Relaxed surfaces of Nd2YMgO5Cl (P21/c)

Miller indices refer to the conventional cell with roughly a = 18.9 Å, b = 5.5 Å, c = 5.5 Å, beta = 91.6°. A slab's termination, or an adsorbate's site, needn't be the most stable one. Unless it was free, the lattice is the bulk crystal's, which may come from another functional.

A (100) slab (4 Cl, 4 Mg, 8 Nd, 20 O and 4 Y atoms), relaxed in r2SCAN+rVV10:
40
Lattice="5.5665 0 0 0 5.5594 0 0 0 32.5957" pbc="T T F"
Cl 5.52 1.153 7.672
Cl 2.83 3.933 7.672
Nd 2.83 1.15 9.115
Nd 5.52 3.93 9.115
O 1.409 2.553 10.265
O 1.375 5.333 10.265
O 4.177 2.53 10.434
O 4.173 5.31 10.434
Y 0.089 1.166 11.448
Y 2.694 3.946 11.448
O 1.225 2.608 13.052
O 1.559 5.388 13.052
O 4.38 0.205 13.413
Mg 2.791 1.388 13.401
O 3.969 2.985 13.413
Mg 5.559 4.167 13.401
Nd 0.083 1.503 14.897
Nd 2.7 4.282 14.897
O 2.432 1.257 15.413
O 0.351 4.037 15.413
O 5.215 1.523 17.183
O 3.134 4.302 17.183
Nd 2.866 1.277 17.699
Nd 5.483 4.057 17.699
Mg 0.008 1.392 19.195
O 1.597 2.574 19.183
Mg 2.776 4.172 19.195
O 1.186 5.354 19.183
O 4.008 0.171 19.543
O 4.342 2.951 19.543
Y 2.872 1.613 21.148
Y 5.477 4.393 21.148
O 1.394 0.25 22.161
O 1.389 3.029 22.161
O 4.192 0.227 22.331
O 4.158 3.006 22.331
Nd 0.046 1.63 23.481
Nd 2.737 4.409 23.481
Cl 2.737 1.627 24.924
Cl 0.047 4.406 24.924

A (211) slab (12 Cl, 12 Mg, 24 Nd, 60 O and 12 Y atoms), relaxed in r2SCAN+rVV10 with the first 46 atoms held:
120
Lattice="7.8672 0 0 0.3203 20.5887 0 0 0 27.3757" pbc="T T F"
Mg 3.275 17.535 11.639
Mg 7.197 17.54 11.629
O 1.301 17.128 11.717
Mg 0.99 3.049 12.138
Mg 4.913 3.053 12.128
O 6.886 3.461 12.05
O 7.063 13.818 12.346
O 2.934 19.446 12.293
O 2.95 2.928 12.399
Cl 3.133 9.064 12.445
Cl 7.024 9.081 12.405
O 3.098 13.962 12.411
Y 1.093 14.929 12.748
O 7.359 19.251 12.743
Y 5.145 14.882 12.856
O 3.121 5.846 13.157
O 7.052 5.978 13.248
O 6.966 16.44 13.303
Nd 6.749 0.887 13.359
O 3.565 16.762 13.44
Nd 2.934 0.839 13.469
Nd 1.176 7.039 13.715
Nd 5.055 7.061 13.665
Nd 3.083 11.983 13.661
Nd 7.071 11.962 13.711
O 0.694 2.261 13.936
Nd 1.324 18.183 13.907
Nd 5.377 18.136 14.016
O 5.16 2.583 14.073
O 5.074 13.045 14.128
O 1.138 13.177 14.219
Y 6.981 4.141 14.519
Y 3.166 4.094 14.628
O 5.087 20.361 14.633
Cl 1.125 9.959 14.931
O 1.161 5.061 14.965
O 5.063 5.204 15.03
Cl 5.102 9.941 14.97
O 1.309 16.095 14.977
O 1.645 20.165 15.083
Mg 3.269 15.973 15.238
Mg 7.213 15.969 15.247
O 5.24 15.562 15.326
Mg 0.984 1.487 15.737
Mg 4.929 1.483 15.747
O 2.958 1.894 15.658
O 1.289 18.63 7.908
O 5.22 18.581 8.1
Mg 3.217 19 8.075
Mg 7.223 19.023 8.088
O 3.172 15.393 8.712
Cl 3.118 10.685 8.785
Cl 7.06 10.694 8.795
O 7.055 15.506 8.767
O 6.78 0.198 9.123
O 2.956 0.154 9.23
Y 1.233 16.507 9.203
Y 5.073 16.471 9.192
O 3.124 7.518 9.58
O 7.082 7.507 9.589
O 3.108 17.981 9.77
O 7.408 18.173 9.857
Nd 6.833 2.245 9.972
Nd 2.839 2.313 10.001
Nd 5.116 8.612 10.023
Nd 1.157 8.653 10.029
Nd 7.041 13.578 10.022
Nd 3.142 13.559 10.076
O 4.633 3.737 10.199
O 1.159 3.939 10.237
Nd 5.219 19.673 10.268
Nd 1.341 19.662 10.368
O 1.154 14.582 10.488
O 5.093 14.679 10.593
Y 3.114 5.756 10.882
Y 7.129 5.755 11.021
O 0.784 1.29 11.18
O 1.168 6.744 11.407
O 5.103 6.655 11.351
Cl 1.168 11.501 11.403
Cl 5.062 11.521 11.366
O 5.237 17.582 11.41
O 5.181 1.166 11.454
O 6.945 17.857 15.922
O 6.889 1.44 15.966
Cl 3.091 7.521 15.973
Cl 7.064 7.501 16.01
O 3.091 12.278 15.969
O 7.023 12.367 16.025
O 3.475 17.733 16.196
Y 4.997 13.268 16.355
Y 1.145 13.266 16.494
O 7.033 4.344 16.783
O 3.105 4.441 16.888
Nd 3.238 19.949 17.008
O 3.1 15.083 17.139
Nd 7.227 19.938 17.107
O 7.493 15.285 17.176
Nd 1.117 5.464 17.3
Nd 3.102 10.369 17.347
Nd 5.085 5.444 17.354
Nd 7.01 10.411 17.353
Nd 1.42 16.71 17.375
Nd 5.293 16.778 17.403
O 4.719 0.849 17.518
O 1.151 1.041 17.606
O 1.135 11.505 17.796
O 5.044 11.516 17.787
O 1.303 18.868 18.146
Y 3.026 2.515 18.173
Y 7.053 2.552 18.184
O 5.346 18.825 18.253
O 5.071 3.517 18.609
Cl 1.141 8.337 18.59
Cl 5.066 8.328 18.581
O 1.087 3.629 18.664
Mg 1.042 0.022 19.301
Mg 4.903 0 19.288
O 6.906 0.442 19.275
O 2.97 0.392 19.468

A (21-1) slab (12 Cl, 12 Mg, 24 Nd, 60 O and 12 Y atoms), relaxed in r2SCAN+rVV10 with the first 52 atoms held:
120
Lattice="7.8672 0 0 0.3405 20.3344 0 0 0 27.5051" pbc="T T F"
O 7.057 17.498 11.521
O 3.155 17.351 11.577
O 7.049 2.583 11.654
O 4.927 0.488 11.814
Mg 0.994 6.698 11.758
Mg 4.939 6.702 11.768
O 6.899 6.802 12.038
Mg 2.964 0.591 12.094
Mg 6.887 0.587 12.084
O 4.777 4.706 12.197
O 5.11 10.126 12.331
O 1.145 10.273 12.274
O 0.991 0.36 12.438
Cl 1.146 15.009 12.484
Cl 5.123 15.025 12.524
O 1.335 4.888 12.653
Y 3.063 9.161 12.67
Y 7.115 9.205 12.78
Nd 1.014 2.658 13.232
Nd 5.067 2.702 13.342
O 1.165 18.071 13.381
O 5.097 18.229 13.352
O 1.242 7.747 13.461
O 4.643 7.423 13.594
Nd 5.076 12.069 13.649
Nd 1.196 12.089 13.699
Nd 7.042 16.992 13.806
O 3.255 1.325 13.911
Nd 3.162 17.012 13.856
O 6.656 1.001 14.044
O 7.072 11.011 14.124
Nd 2.83 6.045 14.163
O 3.141 10.853 14.153
Nd 6.883 6.09 14.273
Y 1.123 19.877 14.725
Y 5.175 19.92 14.835
O 6.562 3.859 14.852
Cl 3.115 14.056 14.981
Cl 7.092 14.072 15.021
O 6.906 8.387 15.067
O 7.093 18.809 15.231
O 3.128 18.956 15.174
O 3.12 4.041 15.308
Mg 1.01 8.16 15.421
Mg 4.933 8.156 15.411
O 0.998 1.946 15.467
Mg 2.959 2.045 15.737
Mg 6.903 2.049 15.747
O 2.97 8.26 15.691
O 0.849 6.164 15.851
O 5.083 11.73 15.928
O 1.181 11.583 15.984
O 6.893 5.626 7.918
Mg 0.97 5.222 8.209
Mg 4.957 5.223 8.194
O 2.972 5.636 8.249
O 1.15 8.743 8.633
O 5.047 8.844 8.598
Cl 1.16 13.52 8.819
Cl 5.101 13.525 8.811
Y 6.981 7.71 9.001
O 0.922 3.507 9.219
Y 3.134 7.781 9.177
O 4.931 3.484 9.313
Nd 4.915 1.275 9.748
O 1.181 16.63 9.736
O 5.095 16.624 9.715
Nd 1.039 1.439 9.938
O 0.721 6.17 9.938
O 5.161 6.329 9.851
Nd 1.113 10.599 9.96
Nd 5.118 10.615 10.019
O 7 0.086 10.075
Nd 3.137 15.467 10.13
Nd 7.07 15.519 10.131
O 3.25 20.169 10.124
Nd 2.966 4.615 10.526
Nd 6.823 4.638 10.476
O 7.056 9.447 10.489
O 3.113 9.658 10.455
Y 1.21 18.336 11.131
Y 5.046 18.345 11.102
O 2.682 2.417 11.338
O 2.974 7.015 11.396
Cl 3.151 12.649 11.419
Cl 7.043 12.616 11.374
O 4.923 1.732 16.109
Cl 5.087 16.433 16.086
Cl 1.195 16.465 16.131
O 5.215 6.331 16.167
Y 3.192 10.737 16.403
Y 7.028 10.746 16.374
Nd 1.075 4.109 17.029
Nd 4.931 4.132 16.979
O 1.182 19.634 17.017
O 5.125 19.424 17.05
O 0.897 8.661 17.43
O 4.988 8.913 17.381
Nd 1.168 13.562 17.374
Nd 5.101 13.615 17.375
Nd 3.119 18.467 17.486
Nd 7.125 18.483 17.545
O 7.177 2.577 17.567
Nd 6.858 7.308 17.567
O 2.737 2.418 17.654
Nd 2.982 7.472 17.757
O 3.143 12.458 17.79
O 7.056 12.451 17.769
O 2.967 5.263 18.192
Y 4.763 0.966 18.328
O 6.976 5.24 18.286
Y 0.916 1.038 18.504
Cl 3.137 15.557 18.694
Cl 7.078 15.561 18.686
O 6.747 0.005 18.872
O 3.191 20.238 18.907
O 4.925 3.111 19.256
Mg 2.94 3.524 19.311
Mg 6.928 3.525 19.296
O 1.005 3.121 19.587

A (11-1) slab (12 Cl, 12 Mg, 24 Nd, 60 O and 12 Y atoms), relaxed in r2SCAN+rVV10 with the first 44 atoms held:
120
Lattice="7.8672 0 0 -3.5982 19.2268 0 0 0 27.0378" pbc="T T F"
Y -0.886 4.906 11.434
Y 3.166 4.928 11.55
Y 1.103 14.299 11.624
Y 5.155 14.321 11.74
O 5.16 3.367 11.942
O -0.794 13.154 11.917
O 3.108 13.309 11.89
O 0.694 3.024 12.01
Nd 6.749 1.564 12.307
Nd 2.934 1.586 12.424
Cl 1.174 10.691 12.405
Cl 5.064 10.683 12.362
O -0.985 18.513 12.568
O 1.319 16.517 12.809
Nd 1.127 7.575 12.948
Nd 5.115 7.585 13.001
Mg -0.644 16.566 13.104
Mg 3.279 16.564 13.093
O 3.44 18.605 13.051
O -0.808 6.285 13.212
O 3.124 6.446 13.213
O -2.617 16.273 13.398
O 2.958 3.691 13.64
O 5.084 13.518 13.825
O 1.148 13.679 13.826
Mg 0.984 3.398 13.934
Mg 4.929 3.4 13.945
O 4.767 1.359 13.987
Nd 3.093 12.378 14.037
Nd -0.786 12.389 14.09
O 6.889 3.447 14.229
O 1.325 1.451 14.469
Cl -0.833 9.273 14.633
Nd -2.594 18.378 14.613
Cl 3.143 9.281 14.676
Nd 1.459 18.4 14.731
O -0.354 16.94 15.028
O 5.1 6.654 15.148
O 1.135 6.809 15.121
O 3.048 16.597 15.096
Y 3.052 5.643 15.298
Y -0.763 5.665 15.414
Y 5.042 15.036 15.488
Y 1.227 15.058 15.604
O -0.749 12.768 7.989
O 3.136 12.751 8.008
Y 5.13 13.483 7.996
O 1.027 1.918 8.057
Y 1.203 13.562 8.085
O 4.861 1.761 8.208
Cl 1.157 9.835 8.447
Cl 5.106 9.91 8.445
Nd 6.935 0.976 8.618
O -2.687 15.511 8.638
Nd 2.875 0.947 8.738
O 1.256 15.496 9.09
O -0.825 5.913 9.239
O 3.147 5.915 9.162
Nd 1.172 6.935 9.241
Nd 5.081 6.998 9.215
Mg -0.807 16.017 9.232
Mg 3.315 16.089 9.246
O -0.718 17.941 9.399
O 3.139 18.012 9.384
Mg 4.909 2.681 10.038
O 6.856 2.849 10.012
O 1.162 12.715 10.003
O 5.122 12.782 9.992
Mg 0.95 2.707 10.057
Nd -0.804 11.541 10.157
Nd 3.156 11.59 10.18
O 2.93 2.884 10.31
O 0.851 0.755 10.572
Nd 1.222 17.785 10.794
O 4.843 0.785 10.926
Cl -0.799 8.588 10.888
Cl 3.106 8.595 10.86
Nd -2.622 17.819 10.994
O 5.061 6.1 11.249
O -0.874 15.79 11.185
O 3.587 15.973 11.178
O 1.168 5.955 11.259
O 3.147 13.864 15.789
O -0.827 14.008 15.778
O 4.621 3.991 15.86
O 1.214 4.174 15.853
Nd 2.963 2.145 16.044
Cl 1.139 11.376 16.15
O 3.365 19.179 16.112
Nd 6.985 2.179 16.244
Cl 5.102 11.369 16.178
O -0.511 19.209 16.466
O -2.589 17.08 16.728
Nd 1.145 8.423 16.881
Nd 5.052 8.373 16.858
O -0.822 7.249 17.035
O 3.085 7.182 17.046
O 1.352 17.114 17.026
Mg -0.61 17.256 16.981
Mg 3.298 17.283 17
O 1.058 2.022 17.639
O 5.068 1.952 17.653
Mg 1.148 3.947 17.806
Mg 4.893 3.874 17.791
Nd -0.832 13.029 17.797
Nd 3.127 12.966 17.823
O 1.166 14.051 17.799
O 6.951 4.468 17.948
O 5.061 14.048 17.876
Nd -2.534 19.017 18.3
O 3.028 4.453 18.4
Nd 1.273 18.988 18.42
Cl -0.816 10.129 18.591
Cl 3.102 10.054 18.593
O 3.347 18.203 18.83
Y -0.862 6.402 18.953
Y 3.078 6.481 19.042
O 1.089 7.196 19.048
O 5.072 7.213 19.03
O -0.686 18.046 18.981

A (011) slab (12 Cl, 12 Mg, 24 Nd, 60 O and 12 Y atoms), relaxed in r2SCAN+rVV10 with the first 40 atoms held:
120
Lattice="7.8672 0 0 0.3304 18.8891 0 0 0 25.9967" pbc="T T F"
O 4.767 0.84 11.693
O 2.958 3.193 11.83
O 7.059 5.82 11.941
Nd 1.127 7.137 11.947
Nd 1.335 17.439 11.854
O 3.124 5.977 11.976
Nd 5.115 7.136 12.001
Cl 5.064 10.298 12.009
Y 1.103 13.989 12.026
O 6.976 15.597 11.962
O 3.575 15.947 11.965
Nd 5.388 17.437 11.973
Mg 0.984 2.846 12.058
Mg 4.929 2.846 12.069
Cl 1.174 10.298 12.053
O 7.073 12.809 12.079
O 3.108 12.966 12.084
Y 5.155 13.987 12.145
O 1.325 0.831 12.184
O 6.889 2.834 12.356
O 1.319 15.918 13.641
O 6.883 17.92 13.813
Y 3.052 4.765 13.852
O 5.1 5.785 13.912
O 1.135 5.943 13.917
Cl 7.034 8.454 13.944
Mg 3.279 15.905 13.928
Mg 7.223 15.905 13.939
Nd 2.82 1.314 14.023
O 4.633 2.804 14.031
O 1.232 3.154 14.034
Y 7.104 4.763 13.97
Cl 3.143 8.453 13.987
Nd 3.093 11.616 13.996
Nd 7.081 11.615 14.05
O 5.084 12.775 14.021
Nd 6.873 1.312 14.143
O 1.148 12.932 14.055
O 5.25 15.559 14.167
O 3.44 17.912 14.304
O 3.126 6.431 7.737
O 3.364 16.312 7.833
O 7.03 6.362 7.881
O 7.336 16.324 7.919
Cl 1.135 10.356 7.971
Cl 5.078 10.404 7.991
O 6.878 3.14 8.108
Mg 0.973 2.802 8.213
Mg 4.928 2.813 8.188
Nd 1.167 7.381 8.156
Nd 5.053 7.428 8.154
O 3.114 13.224 8.212
O 7.052 13.232 8.193
Nd 5.314 17.545 8.184
Y 1.152 14.057 8.309
Y 5.083 14.051 8.287
Nd 1.406 17.601 8.324
O 2.955 3.137 8.403
O 4.909 0.838 8.611
O 0.932 0.87 8.585
Y 6.986 4.887 9.727
O 5.254 15.799 9.754
O 1.179 5.997 9.899
O 5.027 6.086 9.921
Y 3.139 4.827 9.981
Nd 7.033 11.638 9.99
Nd 3.124 11.677 10.02
O 1.321 15.615 10.005
Mg 7.199 15.946 9.992
Mg 3.311 15.976 10.009
Nd 2.955 1.39 10.144
Nd 6.82 1.481 10.075
O 5.146 3.321 10.137
Cl 3.097 8.609 10.097
Cl 7.058 8.588 10.129
O 1.13 12.842 10.077
O 5.088 12.929 10.106
O 3.01 17.927 10.099
O 0.712 3.16 10.163
O 7.326 17.924 10.32
O 0.881 0.827 15.677
O 7.496 15.591 15.834
O 5.198 0.824 15.897
O 3.12 5.823 15.891
O 7.078 5.91 15.92
Cl 5.11 10.142 15.9
Cl 1.15 10.163 15.867
O 3.061 15.43 15.86
Nd 1.388 17.27 15.922
Nd 5.253 17.361 15.852
Mg 1.009 2.805 16.005
Mg 4.897 2.776 15.988
O 6.887 3.136 15.992
Nd 1.174 7.114 16.007
Nd 5.083 7.075 15.976
Y 5.069 13.925 16.015
O 3.18 12.666 16.075
O 7.029 12.755 16.097
O 2.953 2.952 16.242
Y 1.222 13.864 16.269
O 3.299 17.914 17.386
O 7.276 17.881 17.412
O 5.253 15.614 17.593
Nd 6.801 1.151 17.672
Y 3.125 4.7 17.71
Y 7.056 4.694 17.687
Nd 2.894 1.206 17.813
O 1.156 5.52 17.804
O 5.094 5.527 17.785
Nd 3.154 11.323 17.843
Nd 7.041 11.37 17.84
Mg 3.279 15.939 17.809
Mg 7.234 15.949 17.783
O 1.33 15.611 17.888
Cl 3.13 8.348 18.006
Cl 7.073 8.396 18.025
O 0.872 2.428 18.078
O 1.178 12.389 18.116
O 4.843 2.439 18.164
O 5.082 12.321 18.26
